Relaxed structures: P-6m2 TaN(11-20) on P42/mnm TaO2(100)

1 cell of TaN(11-20) on 1 of TaO2(100), with [0001] along [001]; the film is strained by −0.9% and −2.5% in the plane and +1.0% along its normal. The learned potential PET-MAD placed the film on the substrate, for up to three pairs of terminations. DFT then relaxed up to 6 Å on each side of the interface, with the rest of the substrate held and the rest of the film rigid, and the same atoms of each slab alone.

The strained slab of P-6m2 TaN(11-20) alone (8 N and 8 Ta atoms), relaxed in r2SCAN+rVV10:
16
Lattice="2.8534 0 0 0 4.948 0 0 0 24" pbc="T T F"
Ta 2.845 2.461 6.883
N 1.418 1.002 6.951
Ta 2.844 0.09 8.273
N 1.418 3.385 8.273
N 1.418 0.888 9.779
Ta 2.845 2.554 9.774
Ta 2.844 0.074 11.25
N 1.418 3.369 11.256
N 1.416 0.899 12.734
Ta 2.845 2.547 12.74
Ta 2.846 0.07 14.209
N 1.417 3.364 14.191
N 1.417 0.886 15.708
Ta 2.847 2.556 15.72
N 1.42 3.432 17.03
Ta 2.847 4.91 17.093
